Relaxed crystal structures

NaTbCl4 (P-1), relaxed in r2SCAN+rVV10:
{"group": "P-1", "cell": {"a": 6.484, "b": 6.651, "c": 6.919, "alpha": 89.76, "beta": 88.47, "gamma": 79.97}, "sites": [["Na", "2i", 0.2237, 0.19, 0.044], ["Tb", "2i", 0.2107, 0.7008, 0.4431], ["Cl", "2i", 0.0581, 0.4979, 0.7486], ["Cl", "2i", 0.0889, -0.003, 0.7146], ["Cl", "2i", 0.3963, 0.7823, 0.1243], ["Cl", "2i", 0.4243, 0.3043, 0.3838]]}

Na3TbCl6 (P21/c), relaxed in r2SCAN+rVV10:
{"group": "P2_1/n", "cell": {"a": 6.712, "b": 7.238, "c": 10.05, "beta": 91.33}, "sites": [["Tb", "2a", 0, 0, 0], ["Na", "2d", 0, 0, 0.5], ["Na", "4e", 0.9664, 0.4124, 0.2585], ["Cl", "4e", 0.1484, 0.0641, 0.243], ["Cl", "4e", 0.1692, 0.3092, -0.0802], ["Cl", "4e", 0.3212, -0.1803, -0.0688]]}

Na3TbCl6 (R-3), relaxed in r2SCAN:
{"group": "R-3", "cell": {"a": 6.95, "c": 19.3}, "sites": [["Tb", "3a", 0, 0, 0], ["Na", "3b", 0, 0, 0.5], ["Na", "6c", 0, 0, 0.3129], ["Cl", "18f", 0.3017, -0.0332, 0.0758]]}

Na3Tb5Cl18 (P-6), relaxed in r2SCAN+rVV10:
{"group": "P-6", "cell": {"a": 7.499, "c": 12.023}, "sites": [["Na", "1c", "1/3", "2/3", 0], ["Na", "2g", 0, 0, 0.2289], ["Tb", "2h", "1/3", "2/3", 0.3317], ["Tb", "2i", "2/3", "1/3", 0.1611], ["Tb", "1f", "2/3", "1/3", 0.5], ["Cl", "3j", 0.3904, 0.2888, 0], ["Cl", "6l", 0.3913, 0.2994, 0.3368], ["Cl", "6l", 0.6088, 0.692, 0.1755], ["Cl", "3k", 0.6049, 0.6958, 0.5]]}

K3Na3Tb2Cl12 (Ia-3d), relaxed in r2SCAN+rVV10:
{"group": "Ia-3d", "cell": {"a": 16.799}, "sites": [["Tb", "16a", 0, 0, 0], ["K", "24c", 0.125, 0, 0.25], ["Na", "24d", 0.375, 0, 0.25], ["Cl", "96h", -0.0297, 0.059, 0.1435]]}

Na2Tb2ThCl12 (P1), relaxed in r2SCAN+rVV10:
{"group": "P1", "cell": {"a": 8.549, "b": 7.503, "c": 8.101, "alpha": 90.31, "beta": 61.51, "gamma": 116.15}, "sites": [["Na", "1a", 0.3333, 0.6667, 0.8333], ["Na", "1a", -0.0013, -0.0156, 0.1029], ["Th", "1a", 0.32, 0.6523, 0.3409], ["Tb", "1a", 0.6625, 0.332, 0.9149], ["Tb", "1a", 0.6536, 0.3192, 0.4271], ["Cl", "1a", 0.3877, 0.2956, 0.8068], ["Cl", "1a", 0.6839, 0.0912, 0.6595], ["Cl", "1a", 0.8975, 0.5846, 0.0553], ["Cl", "1a", 0.3853, 0.2924, 0.3079], ["Cl", "1a", 0.6954, 0.0848, 0.1501], ["Cl", "1a", 0.896, 0.6058, 0.549], ["Cl", "1a", 0.6065, 0.6889, 0.9599], ["Cl", "1a", 0.2941, 0.9101, 0.1144], ["Cl", "1a", 0.0706, 0.3698, 0.2247], ["Cl", "1a", 0.6087, 0.692, 0.4362], ["Cl", "1a", 0.2954, 0.9098, 0.59], ["Cl", "1a", 0.0734, 0.379, 0.7021]]}

Na3Tb3ThCl16 (C2), relaxed in r2SCAN:
{"group": "C2", "cell": {"a": 8.656, "b": 12.716, "c": 10.386, "beta": 86.69}, "sites": [["Na", "2a", 0, 0, 0], ["Na", "4c", 0.738, 0.0896, 0.2587], ["Th", "2b", 0, -0.0832, 0.5], ["Tb", "2a", 0, 0.4172, 0], ["Tb", "4c", 0.253, 0.1797, 0.2455], ["Cl", "4c", 0.0437, 0.0017, 0.2509], ["Cl", "4c", 0.7859, 0.8501, 0.0747], ["Cl", "4c", 0.0533, 0.501, 0.7561], ["Cl", "4c", 0.7837, 0.3539, 0.5814], ["Cl", "4c", 0.8014, 0.098, 0.5087], ["Cl", "4c", 0.7049, 0.0951, -0.0001], ["Cl", "4c", 0.54, 0.2482, 0.322], ["Cl", "4c", 0.9675, 0.2432, 0.174]]}

NaSrTbCl6 (P3), relaxed in r2SCAN:
{"group": "P3", "cell": {"a": 7.523, "c": 4.308}, "sites": [["Sr", "1b", "1/3", "2/3", 0], ["Tb", "1c", "2/3", "1/3", 0.4986], ["Na", "1a", 0, 0, 0.2177], ["Cl", "3d", 0.3999, 0.3025, 0.0007], ["Cl", "3d", 0.6279, 0.6932, 0.5003]]}

Na3TbCl6 (P-3c1), relaxed in r2SCAN+rVV10:
{"group": "P-3c1", "cell": {"a": 11.738, "c": 12.733}, "sites": [["Tb", "2b", 0, 0, 0], ["Tb", "4d", "1/3", "2/3", 0.2511], ["Na", "6f", 0.3179, 0, 0.25], ["Na", "12g", 0.3419, -0.0038, 0.9783], ["Cl", "12g", 0.1146, 0.8963, 0.1131], ["Cl", "12g", 0.4529, 0.5724, 0.1305], ["Cl", "12g", 0.7839, 0.238, 0.1273]]}

Na3TbCl6 (P-31c), relaxed in r2SCAN:
{"group": "P-31c", "cell": {"a": 6.836, "c": 12.596}, "sites": [["Tb", "2a", 0, 0, 0.25], ["Na", "2c", "1/3", "2/3", 0.25], ["Na", "4f", "1/3", "2/3", 0.9754], ["Cl", "12i", 0.3074, 0.9798, 0.1269]]}

Na3TbCl6 (Pca21), relaxed in r2SCAN:
{"group": "Pca2_1", "cell": {"a": 12.899, "b": 11.689, "c": 13.786}, "sites": [["Tb", "4a", 0.1236, -0.0012, 0], ["Tb", "4a", 0.1245, 0.5027, 0.7621], ["Na", "4a", 0.1262, 0.3496, 0.0212], ["Na", "4a", 0.3949, 0.325, 0.0013], ["Na", "4a", 0.8514, 0.3271, 0.0028], ["Na", "4a", 0.6241, 0.152, 0.7436], ["Na", "4a", 0.8988, 0.1778, 0.7556], ["Na", "4a", 0.3503, 0.1716, 0.7643], ["Cl", "4a", 0.2323, -0.008, 0.1644], ["Cl", "4a", 0.2407, 0.1718, 0.9345], ["Cl", "4a", 0.2484, 0.8501, 0.9126], ["Cl", "4a", 0.0026, -0.0037, 0.8437], ["Cl", "4a", 0.0111, 0.1666, 0.0867], ["Cl", "4a", 0.0066, 0.8444, 0.0819], ["Cl", "4a", 0.2471, 0.4944, 0.9169], ["Cl", "4a", 0.2432, 0.6659, 0.6835], ["Cl", "4a", 0.2333, 0.3399, 0.673], ["Cl", "4a", 0.0183, 0.5067, 0.5965], ["Cl", "4a", 0.004, 0.6718, 0.8276], ["Cl", "4a", 0.0027, 0.351, 0.8508]]}

Na3TbICl5 (P3c1), relaxed in r2SCAN+rVV10:
{"group": "P3c1", "cell": {"a": 12.049, "c": 12.872}, "sites": [["Tb", "2a", 0, 0, 0.993], ["Tb", "2b", "1/3", "2/3", 0.26], ["Tb", "2c", "2/3", "1/3", 0.2603], ["Na", "6d", 0.3404, 0.007, 0.2692], ["Na", "6d", 0.3312, 0.9764, 0.985], ["Na", "6d", 0.653, 0.0288, 0.0338], ["I", "6d", 0.0996, 0.8763, 0.1444], ["Cl", "6d", 0.8815, 0.1086, 0.9017], ["Cl", "6d", 0.4491, 0.5708, 0.1428], ["Cl", "6d", 0.5628, 0.4387, 0.8813], ["Cl", "6d", 0.7914, 0.2551, 0.1392], ["Cl", "6d", 0.2078, 0.7433, 0.8858]]}
